Relaxed surfaces of FeAl3Co4 (Im-3m)

Miller indices refer to the conventional cell with roughly a = 5.6 Å. A slab's termination, or an adsorbate's site, needn't be the most stable one. Unless it was free, the lattice is the bulk crystal's, which may come from another functional.

A (110) slab (9 Al, 12 Co and 3 Fe atoms, net moment 18.4 μB), relaxed in r2SCAN with the first 8 atoms held:
24
Lattice="4.8943 0 0 -1.6314 4.6144 0 0 0 24.1304" pbc="T T F"
Al 0 0 11.066
Co 2.447 0 11.066
Co -0.816 2.307 11.066
Fe 1.631 2.307 11.066
Co 0.816 1.154 13.064
Al 3.263 1.154 13.064
Al 0 3.461 13.064
Co 2.447 3.461 13.064
Co 2.447 0 7.032
Co -0.816 2.307 7.032
Al 1.631 2.307 6.992
Fe 0 0 7.158
Co 0.818 1.156 9.071
Al 3.252 1.161 9.065
Al 0.011 3.453 9.065
Co 2.445 3.458 9.071
Fe 0 0 15.086
Co 2.447 0 15.05
Co -0.816 2.307 15.05
Al 1.631 2.307 15.062
Co 0.814 1.152 17.032
Co 2.448 3.463 17.032
Al 3.266 1.151 17.066
Al -0.003 3.463 17.066

A (211) slab (15 Al, 20 Co and 5 Fe atoms, net moment 31.3 μB), relaxed in r2SCAN with the first 12 atoms held:
40
Lattice="4.8943 0 0 0 7.9923 0 0 0 25.6759" pbc="T T F"
Fe 1.631 0 11.684
Co 4.079 0 11.684
Al 1.631 3.996 11.684
Co 4.079 3.996 11.684
Al 0 1.998 12.838
Co 2.447 1.998 12.838
Al 0 5.994 12.838
Co 2.447 5.994 12.838
Co 0.816 0 13.992
Al 3.263 0 13.992
Co 0.816 3.996 13.992
Fe 3.263 3.996 13.992
Co 0.641 0 7.198
Fe 3.11 0 7.207
Co 4.023 1.997 8.19
Al 1.577 2.103 8.151
Al 1.577 5.889 8.151
Co 4.023 5.996 8.19
Co 2.555 3.996 9.282
Co 2.399 0 9.39
Al 4.859 0 9.45
Fe 0.053 3.996 9.388
Co 0.824 2.001 10.519
Al 3.258 2.001 10.531
Co 0.824 5.991 10.519
Al 3.258 5.992 10.531
Al 1.629 2 15.145
Co 4.071 2.003 15.149
Al 1.629 5.993 15.145
Co 4.071 5.989 15.149
Fe 0.014 0 16.31
Co 2.464 0 16.266
Co 2.42 3.996 16.329
Al 4.88 3.996 16.293
Co 0.839 1.987 17.432
Co 0.839 6.006 17.432
Al 3.277 2.01 17.461
Al 3.277 5.982 17.461
Al 1.638 0 18.547
Co 4.101 0 18.519

A (321) slab (21 Al, 28 Co and 7 Fe atoms, net moment 45.1 μB), relaxed in r2SCAN with the first 20 atoms held:
56
Lattice="4.8943 0 0 -1.6314 12.2085 0 0 0 24.7129" pbc="T T F"
Al 1.631 4.796 10.846
Co 4.079 4.796 10.846
Co 0.816 10.9 10.846
Al 3.263 10.9 10.846
Fe 0 2.616 11.601
Co 2.447 2.616 11.601
Co -0.816 8.72 11.601
Al 1.631 8.72 11.601
Co 0.816 0.436 12.356
Al 3.263 0.436 12.356
Al 0 6.54 12.356
Co 2.447 6.54 12.356
Co 0.816 4.36 13.112
Al 3.263 4.36 13.112
Fe 0 10.464 13.112
Co 2.447 10.464 13.112
Al 1.631 2.18 13.867
Co 4.079 2.18 13.867
Co 0.816 8.284 13.867
Al 3.263 8.284 13.867
Al 3.073 9.719 7.082
Co 0.621 9.586 7.189
Al 4.705 1.199 7.793
Al 1.656 7.405 7.804
Co -0.799 7.502 7.816
Co 2.25 1.289 7.954
Co -0.764 11.352 8.526
Co 2.417 5.243 8.591
Al -0.029 5.252 8.556
Fe 1.63 11.345 8.571
Co 0.865 3.021 9.228
Al 3.3 3.066 9.339
Co 2.428 9.159 9.349
Al -0.03 9.156 9.398
Co 4.063 0.885 10.096
Co 0.817 6.978 10.089
Fe 3.256 6.972 10.058
Al 1.6 0.86 10.152
Co -0.799 6.109 14.614
Fe 1.644 6.104 14.625
Al -1.612 12.203 14.634
Co 0.821 12.203 14.628
Al 1.649 10.035 15.328
Al -0.014 3.907 15.397
Co -0.786 10.017 15.365
Co 2.416 3.913 15.458
Fe 3.254 1.701 16.07
Co 0.832 1.729 16.162
Al 0.02 7.826 16.164
Co 2.44 7.853 16.209
Co 0.916 5.651 16.816
Al 3.332 5.689 16.843
Co 2.48 11.734 16.905
Al 0.034 11.822 16.982
Fe 3.384 9.627 17.531
Co 0.956 9.635 17.574

A (310) slab (18 Al, 24 Co and 6 Fe atoms, net moment 42.2 μB), relaxed in r2SCAN with the first 16 atoms held:
48
Lattice="5.6514 0 0 -2.8257 8.9357 0 0 0 23.9693" pbc="T T F"
Co 1.413 0 10.644
Co 4.239 0 10.644
Al 0 4.468 10.644
Al 2.826 4.468 10.644
Co 1.413 2.681 11.538
Co 4.239 2.681 11.538
Al 0 7.149 11.538
Fe 2.826 7.149 11.538
Al 0 0.894 12.431
Al 2.826 0.894 12.431
Co -1.413 5.361 12.431
Co 1.413 5.361 12.431
Fe 0 3.574 13.325
Al 2.826 3.574 13.325
Co -1.413 8.042 13.325
Co 1.413 8.042 13.325
Co -1.359 7.438 7.04
Co 1.359 7.438 7.04
Al 0 2.651 7.117
Al 2.826 2.533 7.184
Al 2.826 5.424 7.826
Co 1.353 0.788 7.903
Co 4.298 0.788 7.903
Fe 0 5.464 7.936
Co 1.418 3.63 8.772
Co 4.234 3.63 8.772
Al 2.826 8.02 8.949
Al 0 8.074 8.93
Al 0 1.8 9.729
Fe 2.826 1.784 9.73
Co -1.413 6.245 9.717
Co 1.413 6.245 9.717
Co 1.404 1.81 14.238
Co 4.248 1.81 14.238
Al 0 6.245 14.229
Al 2.826 6.259 14.219
Fe 2.826 0.026 15.033
Al 2.826 8.932 15.059
Co 1.412 4.434 15.193
Co 4.239 4.434 15.193
Al 0 2.62 16.086
Al 2.826 2.629 16.09
Co -1.349 7.256 16.109
Co 1.349 7.256 16.109
Fe 2.826 5.476 16.784
Co 1.471 0.602 16.902
Co 4.18 0.602 16.902
Al 0 5.396 16.885
